Relaxed structures: Fm-3m TiN(100) on Pnnm FeAs2(101)

4 cells of TiN(100) on 1 of FeAs2(101), with [01-1] along [010]; the film is strained by −0.2% and −0.6% in the plane and +0.4% along its normal. The learned potential PET-MAD placed the film on the substrate, for up to three pairs of terminations. DFT then relaxed up to 6 Å on each side of the interface, with the rest of the substrate held and the rest of the film rigid, and the same atoms of each slab alone.

The strained slab of Fm-3m TiN(100) alone (24 N and 24 Ti atoms), relaxed in r2SCAN+rVV10:
48
Lattice="5.9521 0 0 0 5.9724 0 0 0 24" pbc="T T F"
N 2.972 0.143 6.67
N 5.949 0.143 6.67
N 2.972 3.129 6.67
N 5.948 3.129 6.67
Ti 1.484 1.636 6.843
Ti 4.46 1.636 6.843
Ti 1.484 4.622 6.843
Ti 4.46 4.623 6.843
N 1.484 1.637 8.819
N 4.461 1.636 8.819
N 1.484 4.622 8.819
N 4.46 4.623 8.819
Ti 2.972 0.144 8.857
Ti 5.949 0.143 8.857
Ti 2.973 3.13 8.857
Ti 5.948 3.13 8.857
Ti 1.484 1.636 10.912
Ti 4.461 1.636 10.912
Ti 1.485 4.622 10.912
Ti 4.461 4.623 10.912
N 2.972 0.143 10.971
N 5.949 0.143 10.97
N 2.973 3.129 10.97
N 5.948 3.13 10.97
N 1.486 1.636 13.046
N 4.462 1.636 13.046
N 1.486 4.622 13.046
N 4.462 4.622 13.046
Ti 2.972 0.144 13.076
Ti 5.948 0.144 13.076
Ti 2.972 3.13 13.076
Ti 5.948 3.13 13.076
N 2.974 0.143 15.179
N 5.95 0.143 15.179
Ti 1.484 1.635 15.159
Ti 4.46 1.635 15.159
N 2.974 3.129 15.179
N 5.95 3.129 15.179
Ti 1.484 4.622 15.159
Ti 4.46 4.622 15.159
Ti 2.974 0.142 17.164
Ti 5.95 0.142 17.164
Ti 2.974 3.128 17.164
Ti 5.95 3.128 17.164
N 1.487 1.637 17.351
N 4.463 1.637 17.351
N 1.487 4.623 17.351
N 4.463 4.623 17.351
